Relaxed surfaces of W10Ge10Si9 (P-4)

Miller indices refer to the conventional cell with roughly a = 7.6 Å, c = 7.7 Å. A slab's termination, or an adsorbate's site, needn't be the most stable one. Unless it was free, the lattice is the bulk crystal's, which may come from another functional.

A (001) slab (20 Ge, 18 Si and 20 W atoms), relaxed in RPBE:
58
Lattice="7.6386 0 0 0 7.6386 0 0 0 28.8582" pbc="T T F"
Ge 3.819 0 7.406
Ge 5.324 3.109 7.456
Ge 2.315 4.53 7.456
Ge 0.722 1.475 7.692
Ge 6.917 6.163 7.692
W 6.007 0.8 8.496
W 1.632 6.838 8.496
W 3.008 2.315 8.644
W 0 3.819 8.635
W 4.631 5.324 8.644
Si 2.048 0.71 10.504
Si 4.499 1.485 10.492
Si 6.913 2.055 10.509
Si 1.48 3.129 10.55
Si 3.819 3.819 10.529
Si 6.159 4.51 10.55
Si 0.726 5.583 10.509
Si 3.14 6.153 10.492
Si 5.59 6.928 10.504
W 3.819 0 12.406
W 5.342 3.014 12.42
W 2.296 4.624 12.42
W 0.771 1.574 12.472
W 6.868 6.064 12.472
Ge 6.147 0.731 13.582
Ge 3.046 2.296 13.626
Ge 0 3.819 13.646
Ge 4.592 5.343 13.626
Ge 1.491 6.908 13.582
Ge 3.819 0 15.212
Ge 5.343 3.046 15.232
Ge 2.296 4.592 15.232
Ge 0.731 1.491 15.276
Ge 6.908 6.147 15.276
W 6.064 0.771 16.386
W 3.014 2.296 16.438
W 4.624 5.342 16.438
W 1.574 6.868 16.386
W 0 3.819 16.452
Si 2.055 0.726 18.349
Si 4.51 1.48 18.308
Si 3.819 3.819 18.329
Si 3.129 6.159 18.308
Si 5.583 6.913 18.349
Si 6.928 2.048 18.354
Si 1.485 3.14 18.367
Si 6.153 4.499 18.367
Si 0.71 5.59 18.354
W 3.819 0 20.223
W 5.324 3.008 20.214
W 2.315 4.631 20.214
W 0.8 1.632 20.363
W 6.838 6.007 20.363
Ge 6.163 0.722 21.167
Ge 1.475 6.917 21.167
Ge 3.109 2.315 21.403
Ge 4.53 5.324 21.403
Ge 0 3.819 21.452

A (001) slab with H added as an adsorbate (20 Ge, 1 H, 18 Si and 20 W atoms), relaxed in RPBE with the first 29 atoms held:
59
Lattice="7.6386 0 0 0 7.6386 0 0 0 28.8582" pbc="T T F"
Ge 3.819 0 6.156
Ge 5.324 3.109 6.206
Ge 2.315 4.53 6.206
Ge 0.722 1.475 6.442
Ge 6.917 6.163 6.442
W 6.007 0.8 7.246
W 1.632 6.838 7.246
W 3.008 2.315 7.394
W 0 3.819 7.385
W 4.631 5.324 7.394
Si 4.499 1.485 9.242
Si 3.14 6.153 9.242
Si 2.048 0.71 9.254
Si 6.913 2.055 9.259
Si 1.48 3.129 9.3
Si 3.819 3.819 9.279
Si 6.159 4.51 9.3
Si 0.726 5.583 9.259
Si 5.59 6.928 9.254
W 3.819 0 11.156
W 0.771 1.574 11.222
W 5.342 3.014 11.17
W 2.296 4.624 11.17
W 6.868 6.064 11.222
Ge 6.147 0.731 12.332
Ge 1.491 6.908 12.332
Ge 3.046 2.296 12.376
Ge 0 3.819 12.396
Ge 4.592 5.343 12.376
Ge 0.729 1.492 14.019
Ge 5.34 3.046 13.978
Ge 2.296 4.592 13.98
Ge 6.906 6.147 14.022
Ge 3.819 7.637 13.958
W 6.061 0.773 15.135
W 1.574 6.872 15.135
W 3.013 2.292 15.193
W 0.001 3.816 15.202
W 4.623 5.341 15.186
Si 2.042 0.72 17.109
Si 4.508 1.474 17.056
Si 6.929 2.043 17.103
Si 1.485 3.138 17.116
Si 3.817 3.822 17.078
Si 6.152 4.497 17.112
Si 0.71 5.592 17.089
Si 3.132 6.163 17.057
Si 5.588 6.909 17.094
W 5.322 3.006 18.97
W 2.298 4.642 18.959
W 3.827 7.636 18.986
W 0.781 1.622 19.126
W 6.865 6.011 19.09
Ge 6.152 0.693 19.934
Ge 1.516 6.91 19.975
Ge 3.093 2.358 20.077
Ge 7.59 3.822 20.184
Ge 4.567 5.317 20.195
H 4.519 5.278 21.748

A (001) slab with H added as an adsorbate (20 Ge, 1 H, 18 Si and 20 W atoms), relaxed in RPBE with the first 29 atoms held:
59
Lattice="7.6386 0 0 0 7.6386 0 0 0 28.8582" pbc="T T F"
Ge 3.819 0 6.156
Ge 5.324 3.109 6.206
Ge 2.315 4.53 6.206
Ge 0.722 1.475 6.442
Ge 6.917 6.163 6.442
W 6.007 0.8 7.246
W 1.632 6.838 7.246
W 3.008 2.315 7.394
W 0 3.819 7.385
W 4.631 5.324 7.394
Si 4.499 1.485 9.242
Si 3.14 6.153 9.242
Si 2.048 0.71 9.254
Si 6.913 2.055 9.259
Si 1.48 3.129 9.3
Si 3.819 3.819 9.279
Si 6.159 4.51 9.3
Si 0.726 5.583 9.259
Si 5.59 6.928 9.254
W 3.819 0 11.156
W 0.771 1.574 11.222
W 5.342 3.014 11.17
W 2.296 4.624 11.17
W 6.868 6.064 11.222
Ge 6.147 0.731 12.332
Ge 1.491 6.908 12.332
Ge 3.046 2.296 12.376
Ge 0 3.819 12.396
Ge 4.592 5.343 12.376
Ge 3.819 0 13.956
Ge 0.733 1.489 14.027
Ge 5.343 3.052 13.976
Ge 2.296 4.587 13.976
Ge 6.906 6.15 14.027
W 6.049 0.781 15.131
W 1.59 6.858 15.131
W 3.023 2.303 15.196
W 0 3.819 15.205
W 4.616 5.336 15.196
Si 2.077 0.725 17.08
Si 4.517 1.48 17.071
Si 6.917 2.073 17.082
Si 1.484 3.124 17.126
Si 3.819 3.819 17.099
Si 6.154 4.515 17.126
Si 0.722 5.565 17.082
Si 3.122 6.159 17.071
Si 5.562 6.913 17.08
H 0 0 18.23
W 3.819 0 18.983
W 5.342 2.996 18.991
W 2.296 4.643 18.991
W 0.748 1.527 19.068
W 6.891 6.112 19.068
Ge 3.052 2.294 20.035
Ge 0 3.819 20.043
Ge 4.587 5.345 20.035
Ge 6.086 0.749 20.216
Ge 1.553 6.889 20.216

A (001) slab with Cl added as an adsorbate (1 Cl, 20 Ge, 18 Si and 20 W atoms), relaxed in RPBE with the first 29 atoms held:
59
Lattice="7.6386 0 0 0 7.6386 0 0 0 28.8582" pbc="T T F"
Ge 3.819 0 6.156
Ge 5.324 3.109 6.206
Ge 2.315 4.53 6.206
Ge 0.722 1.475 6.442
Ge 6.917 6.163 6.442
W 6.007 0.8 7.246
W 1.632 6.838 7.246
W 3.008 2.315 7.394
W 0 3.819 7.385
W 4.631 5.324 7.394
Si 4.499 1.485 9.242
Si 3.14 6.153 9.242
Si 2.048 0.71 9.254
Si 6.913 2.055 9.259
Si 1.48 3.129 9.3
Si 3.819 3.819 9.279
Si 6.159 4.51 9.3
Si 0.726 5.583 9.259
Si 5.59 6.928 9.254
W 3.819 0 11.156
W 0.771 1.574 11.222
W 5.342 3.014 11.17
W 2.296 4.624 11.17
W 6.868 6.064 11.222
Ge 6.147 0.731 12.332
Ge 1.491 6.908 12.332
Ge 3.046 2.296 12.376
Ge 0 3.819 12.396
Ge 4.592 5.343 12.376
Ge 3.823 0 13.96
Ge 0.733 1.494 14.022
Ge 5.343 3.047 13.981
Ge 2.299 4.595 13.981
Ge 6.909 6.148 14.024
W 6.066 0.773 15.138
W 1.577 6.874 15.136
W 3.016 2.295 15.194
W 0.004 3.818 15.205
W 4.626 5.342 15.19
Si 2.047 0.725 17.109
Si 4.513 1.476 17.056
Si 6.934 2.046 17.105
Si 1.489 3.141 17.118
Si 3.821 3.823 17.083
Si 6.158 4.498 17.116
Si 0.713 5.598 17.091
Si 3.135 6.165 17.06
Si 5.592 6.911 17.098
W 3.833 0.007 18.986
W 5.328 3.002 18.971
W 2.297 4.646 18.966
W 0.791 1.631 19.125
W 6.878 6.011 19.097
Ge 6.167 0.702 19.938
Ge 1.511 6.923 19.973
Ge 3.1 2.343 20.098
Ge 4.571 5.32 20.143
Ge 7.615 3.824 20.216
Cl 4.486 5.314 22.382

A (001) slab with Cl added as an adsorbate (1 Cl, 20 Ge, 18 Si and 20 W atoms), relaxed in RPBE with the first 29 atoms held:
59
Lattice="7.6386 0 0 0 7.6386 0 0 0 28.8582" pbc="T T F"
Ge 3.819 0 6.156
Ge 5.324 3.109 6.206
Ge 2.315 4.53 6.206
Ge 0.722 1.475 6.442
Ge 6.917 6.163 6.442
W 6.007 0.8 7.246
W 1.632 6.838 7.246
W 3.008 2.315 7.394
W 0 3.819 7.385
W 4.631 5.324 7.394
Si 4.499 1.485 9.242
Si 3.14 6.153 9.242
Si 2.048 0.71 9.254
Si 6.913 2.055 9.259
Si 1.48 3.129 9.3
Si 3.819 3.819 9.279
Si 6.159 4.51 9.3
Si 0.726 5.583 9.259
Si 5.59 6.928 9.254
W 3.819 0 11.156
W 0.771 1.574 11.222
W 5.342 3.014 11.17
W 2.296 4.624 11.17
W 6.868 6.064 11.222
Ge 6.147 0.731 12.332
Ge 1.491 6.908 12.332
Ge 3.046 2.296 12.376
Ge 0 3.819 12.396
Ge 4.592 5.343 12.376
Ge 0.735 1.494 14.023
Ge 5.34 3.046 13.979
Ge 2.296 4.593 13.977
Ge 6.909 6.147 14.024
Ge 3.819 7.636 13.96
W 6.067 0.77 15.133
W 1.577 6.866 15.137
W 3.017 2.299 15.189
W 7.637 3.823 15.202
W 4.622 5.337 15.195
Si 2.054 0.725 17.101
Si 4.509 1.473 17.054
Si 6.929 2.057 17.087
Si 1.484 3.149 17.119
Si 3.808 3.814 17.089
Si 6.151 4.497 17.123
Si 0.718 5.584 17.105
Si 3.124 6.152 17.063
Si 5.587 6.908 17.09
W 5.314 2.991 18.973
W 2.292 4.618 19.01
W 3.835 7.623 18.974
W 0.782 1.643 19.094
W 6.86 6.012 19.11
Ge 6.172 0.719 19.927
Ge 1.471 6.946 19.9
Ge 3.103 2.265 20.101
Ge 4.579 5.31 20.051
Ge 7.612 3.808 20.25
Cl 2.408 4.635 21.726
